Relaxed structures: GeO

Sheets with different numbers of (010) layers were taken from layered GeO, stacked as in the bulk. Each sheet stands free in vacuum, and its atoms and in-plane lattice relaxed.

A sheet of GeO (Pca21), 1 layer, relaxed in r2SCAN+rVV10:
8
Lattice="4.7358 0 0 0 5.1316 0 0 0 15.344" pbc="T T F"
Ge 2.346 2.789 6.517
Ge 4.714 4.908 6.517
O 4.097 3.189 7.197
O 1.729 4.509 7.197
O 4.097 0.623 8.147
O 1.729 1.943 8.147
Ge 2.346 0.224 8.827
Ge 4.714 2.342 8.827

A sheet of GeO (Pca21), 1 layer, relaxed in rVV10:
8
Lattice="4.8689 0 0 0 5.258 0 0 0 15.344" pbc="T T F"
Ge 2.405 2.851 6.504
Ge 4.839 5.036 6.504
O 4.219 3.255 7.153
O 1.784 4.632 7.153
O 4.219 0.626 8.191
O 1.784 2.003 8.191
Ge 2.405 0.222 8.84
Ge 4.839 2.407 8.84

A sheet of GeO (Pca21), 2 layers, relaxed in r2SCAN+rVV10:
16
Lattice="4.7385 0 0 0 5.0948 0 0 0 20.6535" pbc="T T F"
Ge 2.345 2.755 6.521
Ge 4.714 4.887 6.521
O 4.098 3.168 7.191
O 1.729 4.474 7.191
O 4.099 0.624 8.165
O 1.73 1.924 8.165
Ge 2.35 0.206 8.835
Ge 4.72 2.341 8.835
Ge 2.35 2.754 11.819
Ge 4.72 4.888 11.819
O 4.099 3.171 12.488
O 1.73 4.471 12.488
O 4.098 0.621 13.463
O 1.729 1.927 13.463
Ge 2.345 0.208 14.132
Ge 4.714 2.34 14.132

A sheet of GeO (Pca21), 2 layers, relaxed in rVV10:
16
Lattice="4.8735 0 0 0 5.2338 0 0 0 20.6535" pbc="T T F"
Ge 2.407 2.828 6.488
Ge 4.844 5.022 6.488
O 4.22 3.245 7.135
O 1.783 4.606 7.135
O 4.221 0.631 8.18
O 1.784 1.986 8.18
Ge 2.412 0.212 8.828
Ge 4.849 2.405 8.828
Ge 2.412 2.829 11.826
Ge 4.849 5.022 11.826
O 4.221 3.248 12.474
O 1.784 4.603 12.474
O 4.22 0.628 13.518
O 1.783 1.989 13.518
Ge 2.407 0.211 14.165
Ge 4.844 2.405 14.165
